Crystal record: Zr2Co2GeSb (I-42d)

Zr2Co2GeSb was built from Zr2Ni2GeSb (I-42d; itself a constructed crystal) by replacing Ni by Co.

How was it computed?
Structure relaxed by r2SCAN in the program VASP. Relaxed separately: PBEsol (VASP) and the machine-learned potential MACE-MPA-0.

Computing times, on virtual CPUs of a shared Intel Xeon server
Method | k-points | One run
r2SCAN (VASP) | 7×7×7 | not given
r2SCAN (GPAW) | 7×7×7 | 15 min on 8 CPUs
PBEsol (VASP) | 7×7×7 | not given
MACE-MPA-0 | n/a | under 1 s on 1 CPU
One run is the wall time to compute the 12-atom cell from scratch, at fixed geometry with those k-points, plus any analysis of its bands, orbitals and charges, which differs between methods.

The properties listed below are for a state with no moment on Co. The density of states is a broadened average over interpolated bands, and can be 20% or more from the value at the Fermi level itself.

Where are the atoms?
data_Zr2Co2GeSb
_symmetry_space_group_name_H-M 'I-42d'
_symmetry_Int_Tables_number 122
_cell_length_a 5.979
_cell_length_b 5.979
_cell_length_c 11.911
_cell_angle_alpha 90
_cell_angle_beta 90
_cell_angle_gamma 90
loop_
_atom_site_label
_atom_site_fract_x
_atom_site_fract_y
_atom_site_fract_z
Co1 0.25 0.2557 0.375
Ge1 0 0 0
Zr1 0 0 0.2449
Sb1 0 0 0.5

What is known of its stability?
At 0 K, MACE-MPA-0 finds no imaginary vibration at the zone centre.

What does the calculation predict?
Formation energy (eV/atom): r2SCAN gives −0.626, PBEsol gives −0.682, MACE-MPA-0 gives −0.634
Volume per atom (Å³): r2SCAN gives 17.74, PBEsol gives 17.39, MACE-MPA-0 gives 17.91
Bulk modulus (GPa): MACE-MPA-0 gives 150
Density of states within 0.4 eV of E_F (states/eV per atom): r2SCAN gives 1.13, PBEsol gives 1.17

It has no band gap in r2SCAN, and the states at the Fermi level are mainly Co d and Zr d.